Relaxed surfaces of Pd4Sn (R-3m)

Miller indices refer to the conventional cell with roughly a = 5.6 Å, c = 34.4 Å. A slab's termination, or an adsorbate's site, needn't be the most stable one. Unless it was free, the lattice is the bulk crystal's, which may come from another functional.

A (0001) slab with H added as an adsorbate (1 H, 16 Pd and 4 Sn atoms), relaxed in r2SCAN with the first 12 atoms held:
21
Lattice="5.6313 0 0 -2.8157 4.8769 0 0 0 23.486" pbc="T T F"
Sn 0 0 5.941
Pd 2.816 0.003 5.942
Pd 1.411 2.437 5.942
Pd 4.221 2.437 5.942
Pd 0 1.629 8.207
Sn 2.816 1.626 8.235
Pd -1.405 4.063 8.207
Pd 1.405 4.063 8.207
Pd 1.408 0.813 10.493
Pd 4.223 0.813 10.493
Pd 0 3.251 10.493
Pd 2.816 3.251 10.493
Sn 0 0 12.72
Pd -1.407 2.439 12.788
Pd 1.407 2.44 12.788
Pd 0 4.875 12.788
Pd -0.001 1.592 15.078
Sn 2.815 1.625 15.061
Pd -1.437 4.08 15.078
Pd 1.437 4.081 15.077
H -0.001 3.251 15.721

A (0001) slab with H added as an adsorbate (1 H, 16 Pd and 4 Sn atoms), relaxed in r2SCAN with the first 12 atoms held:
21
Lattice="5.6313 0 0 -2.8157 4.8769 0 0 0 23.486" pbc="T T F"
Sn 0 0 5.941
Pd 2.816 0.003 5.942
Pd 1.411 2.437 5.942
Pd 4.221 2.437 5.942
Pd 0 1.629 8.207
Sn 2.816 1.626 8.235
Pd -1.405 4.063 8.207
Pd 1.405 4.063 8.207
Pd 1.408 0.813 10.493
Pd 4.223 0.813 10.493
Pd 0 3.251 10.493
Pd 2.816 3.251 10.493
Sn 0 0 12.787
Pd -1.398 2.444 12.79
Pd 1.398 2.444 12.79
Pd 0 4.866 12.79
Sn 2.816 1.626 15.047
Pd 0 1.617 15.105
Pd -1.415 4.068 15.105
Pd 1.415 4.068 15.105
H 0 0 15.987

A (0001) slab with S added as an adsorbate (16 Pd, 1 S and 4 Sn atoms), relaxed in r2SCAN with the first 12 atoms held:
21
Lattice="5.6313 0 0 -2.8157 4.8769 0 0 0 23.486" pbc="T T F"
Sn 0 0 5.941
Pd 2.816 0.003 5.942
Pd 1.411 2.437 5.942
Pd 4.221 2.437 5.942
Pd 0 1.629 8.207
Sn 2.816 1.626 8.235
Pd -1.405 4.063 8.207
Pd 1.405 4.063 8.207
Pd 1.408 0.813 10.493
Pd 4.223 0.813 10.493
Pd 0 3.251 10.493
Pd 2.816 3.251 10.493
Sn 0 0 12.773
Pd -1.386 2.451 12.794
Pd 1.386 2.451 12.794
Pd 0 4.852 12.794
Sn 2.816 1.626 14.966
Pd 0 1.635 15.19
Pd -1.4 4.059 15.19
Pd 1.4 4.059 15.19
S 0 0 16.838

A (0001) slab with S added as an adsorbate (16 Pd, 1 S and 4 Sn atoms), relaxed in r2SCAN with the first 12 atoms held:
21
Lattice="5.6313 0 0 -2.8157 4.8769 0 0 0 23.486" pbc="T T F"
Sn 0 0 5.941
Pd 2.816 0.003 5.942
Pd 1.411 2.437 5.942
Pd 4.221 2.437 5.942
Pd 0 1.629 8.207
Sn 2.816 1.626 8.235
Pd -1.405 4.063 8.207
Pd 1.405 4.063 8.207
Pd 1.408 0.813 10.493
Pd 4.223 0.813 10.493
Pd 0 3.251 10.493
Pd 2.816 3.251 10.493
Sn 0 0 12.692
Pd -1.4 2.443 12.796
Pd 1.4 2.443 12.796
Pd 0 4.868 12.796
Sn 2.816 1.626 15.014
Pd 0 1.602 15.108
Pd -1.429 4.076 15.107
Pd 1.428 4.076 15.108
S -0.001 3.252 16.721

A (0001) slab with S added as an adsorbate (16 Pd, 1 S and 4 Sn atoms), relaxed in r2SCAN with the first 12 atoms held:
21
Lattice="5.6313 0 0 -2.8157 4.8769 0 0 0 23.486" pbc="T T F"
Sn 0 0 5.941
Pd 2.816 0.003 5.942
Pd 1.411 2.437 5.942
Pd 4.221 2.437 5.942
Pd 0 1.629 8.207
Sn 2.816 1.626 8.235
Pd -1.405 4.063 8.207
Pd 1.405 4.063 8.207
Pd 1.408 0.813 10.493
Pd 4.223 0.813 10.493
Pd 0 3.251 10.493
Pd 2.816 3.251 10.493
Pd 2.804 0.011 12.8
Pd -1.393 2.447 12.775
Pd 1.411 2.423 12.8
Sn 2.795 4.865 12.767
Pd -0.133 1.593 15.072
Sn 2.8 1.617 15.111
Pd -1.503 3.965 15.072
Pd 1.318 4.012 15.077
S 1.16 0.669 16.79

A (0001) slab (16 Pd and 4 Sn atoms), relaxed in HSE06+D4 with the first 12 atoms held:
20
Lattice="5.6313 0 0 -2.8157 4.8769 0 0 0 23.486" pbc="T T F"
Sn 0 0 5.941
Pd 2.816 0.003 5.942
Pd 1.411 2.437 5.942
Pd 4.221 2.437 5.942
Pd 0 1.629 8.207
Sn 2.816 1.626 8.235
Pd -1.405 4.063 8.207
Pd 1.405 4.063 8.207
Pd 1.408 0.813 10.493
Pd 4.223 0.813 10.493
Pd 0 3.251 10.493
Pd 2.816 3.251 10.493
Sn 0 0 12.688
Pd -1.403 2.441 12.747
Pd 1.403 2.441 12.747
Pd 0 4.872 12.747
Sn 2.816 1.626 14.906
Pd 0 1.619 14.993
Pd -1.414 4.067 14.993
Pd 1.414 4.067 14.993

A (0001) slab with H added as an adsorbate (1 H, 16 Pd and 4 Sn atoms), relaxed in HSE06+D4 with the first 12 atoms held:
21
Lattice="5.6313 0 0 -2.8157 4.8769 0 0 0 23.486" pbc="T T F"
Sn 0 0 5.941
Pd 2.816 0.003 5.942
Pd 1.411 2.437 5.942
Pd 4.221 2.437 5.942
Pd 0 1.629 8.207
Sn 2.816 1.626 8.235
Pd -1.405 4.063 8.207
Pd 1.405 4.063 8.207
Pd 1.408 0.813 10.493
Pd 4.223 0.813 10.493
Pd 0 3.251 10.493
Pd 2.816 3.251 10.493
Sn 0 0 12.648
Pd -1.403 2.441 12.746
Pd 1.403 2.441 12.746
Pd 0 4.871 12.746
Sn 2.815 1.625 14.897
Pd -0.001 1.592 15.008
Pd -1.438 4.08 15.008
Pd 1.437 4.081 15.008
H -0.001 3.251 15.585
